Relaxed surfaces of AgGe3Te4 (Pm)

Miller indices refer to the conventional cell with roughly a = 7.3 Å, b = 4.2 Å, c = 7.4 Å, beta = 109.6°. A slab's termination, or an adsorbate's site, needn't be the most stable one. Unless it was free, the lattice is the bulk crystal's, which may come from another functional.

A (10-1) slab with CO added as an adsorbate (4 Ag, 1 C, 12 Ge, 1 O and 16 Te atoms), relaxed in RPBE with the first 20 atoms held:
34
Lattice="8.339 0 0 0 8.5477 0 0 0 24.6638" pbc="T T F"
Te 2.085 6.558 6.352
Te 6.254 6.558 6.352
Te 2.085 2.203 6.504
Te 6.254 2.203 6.504
Ag 0 0.031 6.635
Ag 4.17 0.031 6.635
Ge 0 4.334 6.68
Ge 4.17 4.334 6.68
Ge 2.085 6.461 9.14
Ge 6.254 6.461 9.14
Ge 2.085 2.222 9.307
Ge 6.254 2.222 9.307
Te 0 4.582 9.482
Te 4.17 4.582 9.482
Te 0 0.312 9.77
Te 4.17 0.312 9.77
Ag 0 4.681 12.394
Ag 4.17 4.681 12.394
Ge 0 0.385 12.676
Ge 4.17 0.385 12.676
Te 2.085 2.557 12.73
Te 6.254 2.556 12.73
Te 2.085 6.756 12.653
Te 6.254 6.755 12.652
Ge 2.085 6.744 15.41
Ge 6.254 6.744 15.409
Ge 2.085 2.591 15.49
Ge 6.254 2.591 15.49
Te 0 0.09 15.789
Te 4.17 0.09 15.789
Te 0 4.371 16.061
Te 4.169 4.371 16.061
O 2.085 6.395 20.06
C 2.085 5.505 20.773

A (10-1) slab with CO added as an adsorbate (4 Ag, 1 C, 12 Ge, 1 O and 16 Te atoms), relaxed in RPBE with the first 20 atoms held:
34
Lattice="8.339 0 0 0 8.5477 0 0 0 24.6638" pbc="T T F"
Te 0 4.948 5.87
Te 4.17 4.948 5.87
Te 0 0.668 6.195
Te 4.17 0.668 6.195
Ge 2.085 6.724 6.449
Ge 6.254 6.724 6.449
Ge 2.085 2.532 6.584
Ge 6.254 2.532 6.584
Te 2.085 6.773 9.192
Te 6.254 6.773 9.192
Te 2.085 2.589 9.332
Te 6.254 2.589 9.332
Ge 0 0.385 9.488
Ge 4.17 0.385 9.488
Ag 0 4.681 9.77
Ag 4.17 4.681 9.77
Te 0 0.312 12.394
Te 4.17 0.312 12.394
Te 0 4.582 12.682
Te 4.17 4.582 12.682
Ge 2.072 2.225 12.794
Ge 6.265 2.224 12.798
Ge 2.075 6.583 13.045
Ge 6.261 6.583 13.041
Ag 4.166 0.069 15.536
Ge 4.163 4.325 15.478
Ge 8.337 4.361 15.462
Te 2.081 2.244 15.607
Te 6.253 2.244 15.612
Te 2.09 6.595 15.821
Te 6.245 6.598 15.816
Ag 8.333 0.051 16.228
C 8.282 0.095 18.573
O 8.121 8.022 19.521

A (10-1) slab (4 Ag, 12 Ge and 16 Te atoms), relaxed in RPBE with the first 20 atoms held:
32
Lattice="8.339 0 0 0 8.5477 0 0 0 24.6638" pbc="T T F"
Te 2.085 6.558 6.352
Te 6.254 6.558 6.352
Te 2.085 2.203 6.504
Te 6.254 2.203 6.504
Ag 0 0.031 6.635
Ag 4.17 0.031 6.635
Ge 0 4.334 6.68
Ge 4.17 4.334 6.68
Ge 2.085 6.461 9.14
Ge 6.254 6.461 9.14
Ge 2.085 2.222 9.307
Ge 6.254 2.222 9.307
Te 0 4.582 9.482
Te 4.17 4.582 9.482
Te 0 0.312 9.77
Te 4.17 0.312 9.77
Ag 0 4.681 12.394
Ag 4.17 4.681 12.394
Ge 0 0.385 12.676
Ge 4.17 0.385 12.676
Te 2.085 2.557 12.73
Te 6.254 2.556 12.73
Te 2.085 6.756 12.653
Te 6.254 6.755 12.652
Ge 2.085 6.744 15.41
Ge 6.254 6.744 15.409
Ge 2.085 2.591 15.49
Ge 6.254 2.591 15.49
Te 0 0.09 15.789
Te 4.17 0.09 15.789
Te 0 4.371 16.061
Te 4.169 4.371 16.061
